Relaxed structures: amorphous Ge19Te46Se35

A learned potential made each cell by melting and quenching, and DFT then relaxed it at 0 K.

A cell of the glass, with its volume free (19 Ge, 35 Se and 46 Te atoms), relaxed in r2SCAN+rVV10:
100
Lattice="14.9422 0 0 0 14.9422 0 0 0 14.9422" pbc="T T T"
Te 12.409 0.822 0.009
Se 7.477 8.073 0.021
Te 14.154 4.804 0.118
Se 7.724 14.264 0.264
Se 1.16 7.556 0.355
Ge 5.434 14.869 0.365
Ge 7.558 11.955 0.61
Se 9.894 11.431 0.687
Te 2.788 9.462 0.75
Se 5.6 2.2 0.936
Te 5.583 6.242 0.865
Te 0.926 12.605 0.89
Ge 10.85 3.692 1.289
Se 10.181 5.922 1.611
Te 1.747 2.02 1.779
Te 2.971 4.776 1.791
Se 3.962 13.745 1.87
Te 13.235 3.508 2.36
Te 14.763 14.62 2.388
Te 9.47 1.922 2.609
Se 6.575 11.096 2.596
Te 4.689 7.667 3.045
Ge 10.238 10.85 2.961
Te 1.822 10.643 3.142
Se 12.622 11.062 3.163
Ge 6.058 1.895 3.281
Te 13.315 8.611 3.298
Se 9.362 8.716 3.434
Ge 5.543 13.066 3.484
Se 7.755 3.529 3.729
Se 7.126 14.805 3.897
Ge 3.699 4.364 4.251
Se 0.199 6.33 4.492
Se 9.591 12.498 4.542
Te 11.7 0.827 4.632
Se 4.17 2.056 4.689
Ge 11.225 8.078 4.793
Te 5.667 5.882 4.972
Se 2.907 9.299 5.235
Te 11.059 5.515 5.391
Te 1.885 13.322 5.427
Ge 1.673 4.782 5.598
Te 4.511 12.418 5.765
Te 0.548 2.432 5.974
Ge 1.209 7.86 6.027
Te 13.39 14.033 6.197
Se 7.198 10.27 6.27
Ge 9.455 11.015 6.41
Se 11.234 9.51 6.737
Te 10.846 2.335 6.859
Te 8.544 0.806 7.209
Se 14.571 9.195 7.271
Se 2.198 6.177 7.45
Se 8.264 7.111 7.392
Se 6.143 4.026 8.046
Te 11.879 6.014 7.98
Ge 6.993 8.928 8.226
Se 9.642 12.595 8.162
Te 1.514 12.935 8.185
Te 1.626 2.045 8.464
Se 4.693 8.578 8.645
Te 14.202 3.692 8.816
Te 1.419 10.182 8.776
Te 12.724 14.805 8.755
Ge 6.952 1.965 8.887
Ge 7.875 5.403 8.969
Te 5.271 0.017 9.065
Te 10.17 4.208 9.48
Se 13.14 12.466 9.71
Ge 10.896 11.666 9.98
Se 11.114 9.298 10.23
Se 7.673 9.763 10.331
Te 3.15 5.019 10.572
Te 7.367 13.701 10.562
Ge 5.31 9.562 10.749
Se 4.137 11.666 10.851
Se 7.097 6.357 10.998
Te 8.258 2.341 11.134
Te 14.195 6.87 11.161
Te 0.042 0.634 11.488
Te 13.531 4.177 11.47
Te 1.432 13.261 11.568
Se 2.524 7.265 11.713
Ge 6.801 4.305 12.118
Te 9.888 12.59 12.193
Ge 5.631 12.874 12.317
Te 0.05 10.695 12.402
Te 12.425 14.522 12.462
Te 4.294 3.662 12.605
Se 10.679 6.753 12.832
Te 4.668 8.062 12.813
Te 10.574 9.399 12.769
Se 4.315 14.678 13.238
Te 14.031 8.162 13.667
Se 6.271 11.065 13.746
Se 10.966 2.795 14.031
Te 0.856 2.724 14.185
Se 7.953 4.29 14.219
Ge 9.027 6.399 14.484
Te 13.621 11.376 14.741

A cell of the glass, with its volume free (19 Ge, 35 Se and 46 Te atoms), relaxed in r2SCAN+rVV10:
100
Lattice="14.9619 0 0 0 14.9619 0 0 0 14.9619" pbc="T T T"
Te 2.633 13.935 0.028
Te 14.487 10.724 0.062
Te 7.028 3.586 0.284
Te 11.062 3.369 0.545
Se 9.795 1.168 0.637
Te 2.469 7.58 0.551
Se 9.778 6.573 0.886
Te 13.733 2.76 0.979
Te 6.627 14.678 1.028
Te 5.298 10.441 1.079
Te 0.329 14.211 1.551
Te 7.949 8.086 1.841
Te 0.084 8.607 1.754
Te 8.335 10.924 2.167
Se 1.642 4.116 2.251
Te 4.682 1.068 2.449
Se 11.012 11.188 2.428
Te 3.096 11.412 2.576
Te 6.277 3.334 2.938
Te 3.123 6.414 2.915
Ge 9.936 0.743 3.001
Te 12.022 8.493 3.046
Se 13.31 6.099 3.324
Se 12.132 14.784 3.419
Se 5.12 8.293 3.523
Te 8.159 13.817 3.533
Te 9.601 3.008 4.276
Ge 11.45 12.646 4.331
Ge 1.5 3.468 4.463
Ge 4.012 10.063 4.633
Se 0.135 1.529 4.763
Te 7.715 6.444 4.754
Te 4.993 13.657 4.967
Se 13.414 11.677 5.293
Se 3.539 2.534 5.444
Te 12.171 2.535 5.376
Ge 12.422 9.488 5.434
Se 2.447 13.61 5.422
Se 10.066 6.01 5.643
Ge 13.922 6.002 5.566
Se 9.653 13.114 5.729
Se 2.039 9.218 5.761
Se 1.147 5.202 6.048
Se 5.509 11.361 5.987
Ge 1.976 0.876 6.133
Te 6.446 4.617 6.495
Te 4.439 6.499 6.487
Se 10.361 9.877 6.522
Se 13.816 8.085 6.766
Se 12.51 4.571 6.901
Ge 9.905 7.692 7.342
Te 7.508 0.919 8.09
Ge 2.162 9.29 8.171
Te 5.098 14.571 8.182
Te 7.508 7.986 8.253
Te 13.72 0.228 8.362
Te 1.317 1.243 8.62
Te 10.198 2.777 8.672
Se 0.595 11.005 8.804
Ge 3.706 5.986 8.912
Se 4.346 9.725 8.942
Te 7.693 11.669 8.928
Se 11.072 13.769 9.146
Te 1.344 7.045 9.234
Se 3.801 3.645 9.362
Se 10.996 7.129 9.423
Ge 8.68 13.988 9.476
Ge 12.527 2.127 9.763
Te 14.129 4.203 9.983
Ge 9.055 8.293 10.324
Te 2.646 13.109 10.263
Te 8.975 4.486 10.485
Se 5.262 6.705 10.587
Ge 3.707 10.799 11.006
Te 9.397 10.757 10.993
Te 4.678 14.852 11.018
Ge 5.109 4.405 11.233
Se 13.382 9.082 11.186
Ge 0.173 10.638 11.152
Ge 11.132 14.32 11.473
Se 7.09 3.137 11.723
Se 8.795 14.456 11.858
Se 12.201 1.415 12.006
Te 1.879 1.546 12.037
Se 5.735 10.54 12.135
Te 14.612 13.057 12.078
Se 8.098 7.167 12.24
Se 2.049 9.674 12.261
Te 0.175 3.753 12.507
Te 11.879 5.711 12.538
Se 12.172 12.725 12.906
Te 3.552 4.765 13.337
Ge 10.064 7.246 13.585
Ge 13.097 9.061 13.561
Se 10.727 9.531 13.727
Te 5.752 12.354 14.007
Te 3.205 1.673 14.547
Te 13.639 6.691 14.515
Te 5.704 5.905 14.633
Se 13.839 0.438 14.806

A cell of the glass, with its volume free (19 Ge, 35 Se and 46 Te atoms), relaxed in r2SCAN+rVV10:
100
Lattice="14.9726 0 0 0 14.9726 0 0 0 14.9726" pbc="T T T"
Te 14.856 13.013 0.241
Se 5.043 5.139 0.485
Ge 0.053 2.345 0.71
Te 4.74 0.844 0.768
Ge 11.499 14.912 0.837
Se 7.31 12.389 1.14
Te 10.568 5.225 1.31
Se 5.861 8.744 1.42
Se 11.363 12.619 1.557
Se 9.352 0.623 1.72
Te 13.712 9.256 1.685
Te 0.718 7.418 1.934
Te 6.946 4.43 1.999
Se 1.72 3.409 2.068
Se 2.552 10.829 2.066
Ge 0.231 11.363 2.233
Te 13.555 0.833 2.275
Ge 9.193 13.289 2.327
Te 2.906 14.704 2.415
Ge 6.833 10.57 2.614
Te 4.327 7.873 3.276
Se 8.926 9.654 3.316
Te 10.195 3.542 3.534
Te 6.475 1.007 4.143
Te 14.9 3.453 4.202
Te 5.447 3.599 4.16
Se 5.457 11.37 4.375
Se 0.119 12.275 4.406
Te 9.943 6.098 4.528
Te 12.526 7.003 4.5
Se 8.843 13.372 4.675
Te 3.255 0.853 4.959
Ge 9.208 11.07 5.171
Te 1.614 5.356 5.343
Te 6.056 7.346 5.32
Te 14.965 9.964 5.707
Se 11.484 10.86 5.701
Te 0.617 0.897 5.804
Te 11.33 1.193 6.121
Ge 5.89 9.847 6.178
Te 2.386 8.836 6.353
Se 7.525 1.016 6.464
Te 13.203 7.382 7.137
Se 8.033 10.346 7.111
Te 1.514 13.474 7.316
Te 12.026 3.488 7.452
Se 8.065 4.803 7.46
Te 0.289 5.563 7.783
Te 4.87 2.38 7.872
Ge 11.252 11.518 7.984
Te 4.117 10.441 8.094
Se 13.45 12.356 8.118
Te 5.821 14.773 8.158
Se 4.473 5.897 8.359
Se 9.532 13.113 8.448
Ge 10.675 0.223 8.464
Ge 9.761 3.703 8.76
Ge 6.711 5.619 9.237
Se 10.716 9.557 9.222
Se 8.936 1.559 9.397
Se 0.96 1.943 9.532
Se 14.442 9.425 9.586
Ge 1.543 14.584 9.595
Se 7.916 7.594 9.733
Ge 3.217 2.645 9.849
Se 12.506 0.515 9.985
Te 6.238 11.291 10.216
Te 3.003 5.169 10.332
Ge 13.269 13.263 10.3
Te 3.966 14.184 10.603
Se 10.445 4.812 10.746
Se 2.383 10.58 10.713
Te 13.934 5.943 10.826
Ge 12.427 9.758 10.863
Se 6.494 4.074 11.004
Te 0.89 8.116 11.235
Se 0.369 13.533 11.342
Se 3.967 1.478 11.797
Ge 4.445 10.3 11.776
Ge 7.418 7.98 12.022
Se 12.236 11.886 11.957
Ge 8.517 4.522 12.139
Te -0.001 3.583 12.172
Te 4.823 7.76 12.221
Te 8.435 10.33 12.457
Te 9.609 13.778 12.637
Te 7.372 0.54 12.663
Te 11.98 7.993 12.717
Te 11.721 0.373 13.229
Se 8.425 6.452 13.541
Se 0.436 10.983 13.745
Se 1.004 1.31 13.857
Se 4.405 11.402 13.891
Te 8.288 2.691 14.03
Te 10.44 9.666 14.312
Se 11.453 3.751 14.376
Te 13.92 4.584 14.612
Te 2.393 7.63 14.639
Te 3.463 3.167 14.717
Ge 2.493 10.274 14.749

A cell of the glass, with its volume free (19 Ge, 35 Se and 46 Te atoms), relaxed in r2SCAN+rVV10:
100
Lattice="15.0269 0 0 0 15.0269 0 0 0 15.0269" pbc="T T T"
Se 6.809 9.844 0.032
Te 9.946 0.253 0.071
Se 3.556 12.094 0.33
Se 11.751 11.635 0.624
Se 14.954 13.814 0.67
Te 12.781 3.1 0.798
Se 3.473 8.166 1.02
Te 12.424 7.352 1.327
Te 9.365 5.412 1.414
Te 1.935 2.331 1.482
Se 3.576 4.344 1.717
Ge 5.473 9.133 1.927
Ge 13.361 12.686 2.041
Te 9.819 8.065 2.121
Te 0.941 9.577 2.24
Te 5.938 14.323 2.19
Te 9.779 11.571 2.33
Ge 14.672 3.461 2.506
Ge 2.812 11.396 2.466
Te 6.807 5.236 2.559
Se 0.207 5.644 3.201
Se 14.29 11.053 3.539
Se 12.421 14.261 3.541
Te 6.964 7.758 3.64
Se 4.814 10.744 3.578
Ge 2.53 5.197 3.722
Te 1.599 13.261 3.799
Te 3.833 15.007 3.993
Se 14.505 1.912 4.297
Te 3.396 7.354 4.667
Te 11.038 12.424 4.698
Te 7.48 13.674 4.679
Se 2.494 3.326 5.199
Se 9.467 4.147 5.176
Te 11.602 8.726 5.288
Te 8.21 10.547 5.4
Se 6.198 1.951 5.465
Te 12.841 5.637 5.647
Te 5.129 13.313 6.088
Ge 13.718 3.202 6.189
Ge 4.537 3.417 6.377
Ge 7.565 3.622 6.425
Se 5.916 5.368 6.477
Te 9.264 8.175 6.652
Se 12.408 1.311 6.841
Se 1.327 0.193 6.865
Te 13.684 9.385 6.996
Te 13.639 12.189 6.954
Te 10.697 5.058 7.264
Te 2.112 7.141 7.384
Te 3.158 9.655 7.692
Te 6.973 11.458 7.772
Se 0.182 3.887 7.979
Se 9.078 14.262 8.097
Ge 1.626 2.048 8.337
Se 3.93 2.626 8.551
Se 8.031 3.245 8.739
Te 5.72 9.126 8.778
Ge 1.402 14.092 9.002
Ge 9.459 1.368 9.139
Te 12.024 1.733 9.316
Te 3.765 13.186 9.469
Te 14.26 12.759 9.552
Se 10.474 10.351 9.762
Te 5.179 6.096 9.936
Se 11.601 6.682 10.073
Se 7.746 6.757 10.063
Te 0.665 7.16 10.107
Se 1.111 1.019 10.413
Ge 8.952 13.616 10.431
Te 1.99 9.756 10.837
Te 2.188 5.027 10.983
Se 7.16 12.17 10.988
Ge 11.034 8.669 11.261
Se 8.77 0.784 11.356
Te 11.005 12.352 11.508
Se 2.674 12.347 11.613
Se 13.357 3.682 11.827
Te 5.622 2.829 11.988
Ge 11.808 5.464 12.125
Ge 8.411 6.288 12.303
Ge 5.145 5.341 12.426
Se 9.778 4.326 12.493
Se 12.938 9.204 12.591
Te 5.395 9.475 12.927
Te 6.132 13.657 12.918
Te 11.73 15.02 13.005
Se 9.581 8.185 13.112
Se 2.999 5.892 13.255
Te 0.94 9.786 13.435
Te 13.865 13.204 13.474
Te 1.383 2.304 13.821
Ge 12.75 7.126 13.796
Ge 14.382 3.981 13.953
Se 6.784 6.004 13.992
Se 15.002 6.274 14.149
Ge 3.319 9.938 14.363
Te 5.978 2.485 14.684
Te 4.266 0.33 14.888
Te 8.08 13.212 14.873

A cell of the glass, with its volume free (19 Ge, 35 Se and 46 Te atoms), relaxed in r2SCAN+rVV10:
100
Lattice="14.9772 0 0 0 14.9772 0 0 0 14.9772" pbc="T T T"
Se 8.183 13.107 0.025
Te 1.973 1.846 0.293
Se 6.85 4.609 0.425
Ge 11.238 0.871 0.493
Ge 6.092 6.83 0.554
Te 4.894 14.221 0.613
Se 8.071 8.19 0.663
Te 11.786 7.497 0.992
Se 10.61 5.26 1.125
Te 6.574 1.234 1.381
Se 13.157 1.795 1.578
Se 1.993 8.763 1.601
Se 5.455 10.593 1.87
Ge 1.308 10.96 2.099
Te 14.01 13.672 2.089
Se 10.507 14.292 2.124
Se 13.962 11.11 2.447
Ge 7.482 9.515 2.523
Se 4.836 6.688 2.582
Te 2.875 2.934 2.659
Ge 4.069 8.908 2.778
Se 9.206 11.172 2.764
Ge 8.329 14.974 2.909
Te 0.95 4.952 2.967
Te 13.635 7.571 3.084
Se 2.431 11.972 3.932
Te 7.77 12.766 4.239
Te 8.386 5.924 4.331
Se 9.02 1.765 4.391
Te 12.22 3.946 4.531
Te 1.232 0.708 4.623
Se 6.234 4.584 4.78
Te 11.58 7.732 4.896
Te 7.508 8.418 4.931
Ge 3.303 9.953 4.886
Te 11.383 10.497 5.232
Se 5.761 0.025 5.386
Te 12.035 14.844 5.373
Te 14.826 4.556 5.457
Te 2.841 6.159 5.986
Te 1.411 8.56 6.008
Ge 7.552 1.408 6.238
Se 5.172 10.743 6.156
Te 14.52 14.11 6.266
Se 2.493 2.064 6.391
Te 11.079 3.843 6.993
Ge 4.105 0.439 7.083
Te 6.605 3.664 7.102
Te 13.339 10.687 7.177
Ge 11.033 1.226 7.38
Se 2.755 13.513 7.563
Te 5.502 7.388 7.907
Se 8.836 0.402 7.961
Ge 4.33 11.819 8.088
Se 9.618 9.847 8.644
Te 3.341 5.695 8.667
Se 9.308 6.193 8.773
Se 12.381 7.005 8.948
Ge 11.94 9.372 8.921
Te 0.228 4.126 9.047
Se 6.345 12.619 9.023
Se 5.093 1.369 9.068
Te 14.919 7.387 9.075
Se 3.232 10.323 9.603
Te 12.205 1.223 9.68
Se 1.452 1.918 9.812
Ge 8.654 8.123 10.002
Se 6.334 8.605 9.989
Te 12.223 13.499 10.131
Ge 5.386 14.355 10.325
Te 9.691 4.28 10.422
Te 14.949 13.388 10.699
Se 12.781 10.145 11.018
Te 5.917 4.111 11.394
Te 1.606 4.409 11.522
Se 9.361 12.036 11.535
Se 3.346 13.809 11.467
Te 0.918 7.246 11.712
Ge 3.667 11.462 11.665
Te 0.226 0.9 11.849
Te 11.918 5.46 12.045
Se 6.984 14.949 11.961
Ge 10.697 10.147 12.157
Se 9.364 8.205 12.26
Se 5.769 11.118 12.743
Te 8.01 4.878 13.083
Te 1.742 10.401 13.069
Te 4.375 2.737 13.208
Se 11.764 14.57 13.446
Te 4.509 7.197 13.474
Ge 6.324 13.304 13.563
Ge 10.094 12.756 13.676
Te 13.839 7.269 13.778
Ge 11.618 4.09 14.259
Te 3.017 5.013 14.287
Te 14.257 13.494 14.251
Se 9.821 2.458 14.419
Te 14.074 3.237 14.634
Te 11.383 10.709 14.584
Te 1.975 12.462 14.912

A cell of the glass, with its volume free (19 Ge, 35 Se and 46 Te atoms), relaxed in r2SCAN+rVV10:
100
Lattice="15.0147 0 0 0 15.0147 0 0 0 15.0147" pbc="T T T"
Te 7.652 1.37 0.295
Se 3.274 11.285 0.305
Te 10.11 13.552 0.305
Te 6.495 3.935 0.354
Se 6.15 9.252 0.356
Te 4.273 0.739 0.936
Ge 13.181 2.085 0.949
Te 3.551 7.289 1.035
Ge 8.199 11.983 1.097
Se 0.079 3.402 1.538
Te 2.158 9.513 1.865
Se 8.746 6.801 2.017
Ge 13.887 5.379 2.133
Se 6.167 12.674 2.113
Te 1.945 14.823 2.123
Ge 7.491 8.818 2.332
Se 9.311 10.35 2.43
Ge 7.92 1.376 2.9
Te 5.464 4.288 2.886
Te 12.005 1.348 3.17
Se 9.237 3.301 3.336
Se 12.417 12.158 3.327
Se 11.828 5.24 3.357
Ge 7.814 5.228 3.548
Se 0.054 6.934 3.501
Se 9.27 14.47 3.515
Te 13.788 14.273 3.71
Te 2.321 5.849 3.777
Se 5.911 9.006 4.042
Te 1.208 11.952 4.024
Ge 7.083 13.63 4.111
Se 6.014 0.775 4.2
Te 3.842 12.118 5.168
Se 14.518 3.137 5.37
Ge 12.533 4.443 5.527
Te 0.282 9.801 5.525
Te 10.41 9.619 5.564
Ge 11.967 11.745 5.641
Te 8.549 6.353 5.755
Se 3.12 2.923 5.939
Ge 1.363 4.545 5.856
Ge 7.279 9.499 6.081
Te 6.76 12.388 6.359
Se 4.549 6.342 6.545
Te 10.784 13.87 6.576
Te 10.933 2.702 6.722
Se 12.712 6.345 6.933
Se 6.431 3.091 7.127
Se 1.013 14.888 7.11
Ge 6.611 5.468 7.224
Ge 2.988 13.536 7.167
Te 13.887 11.296 7.385
Te 4.766 8.835 7.523
Ge 2.608 1.539 7.788
Se 4.564 0.156 7.884
Se 1.37 5.776 7.921
Te 10.716 8.967 8.239
Ge 14.162 5.469 8.622
Se 9.978 4.138 8.661
Se 8.745 0.538 8.871
Ge 7.99 2.812 8.887
Se 13.537 3.199 9.089
Te 11.686 13.094 9.059
Se 7.471 6.321 9.261
Te 1.338 9.57 9.326
Se 5.043 11.193 9.355
Te 9.679 11.182 9.491
Te 2.716 12.138 9.461
Ge 5.686 7.768 9.77
Se 2.446 2.733 9.889
Se 3.64 6.854 10.559
Te 13.873 7.103 10.629
Ge 0.155 2.562 10.655
Se 6.701 3.155 10.862
Te 6.879 13.236 10.924
Se 14.883 0.207 10.992
Se 6.758 9.405 11.135
Te 8.958 0.108 11.371
Te 11.624 5.747 11.473
Te 3.959 0.2 11.709
Te 9.001 8.231 11.726
Te 1.825 9.473 12.006
Te 4.086 5.05 12.397
Te 14.897 11.462 12.39
Te 12.85 0.155 12.481
Te 8.594 3.83 12.452
Se 0.095 3.585 12.828
Te 10.32 12.085 12.949
Te 5.402 13.361 13.219
Ge 12.984 4.636 13.395
Te 8.099 6.339 13.512
Te 3.154 1.946 13.758
Te 11.432 9.704 13.884
Te 2.126 5.922 14.081
Se 7.584 10.754 14.176
Se 11.527 3.214 14.666
Te 13.729 10.922 14.802
Se 13.763 0.008 14.855
Te 13.503 6.694 14.93
Te 1.477 13.056 14.998
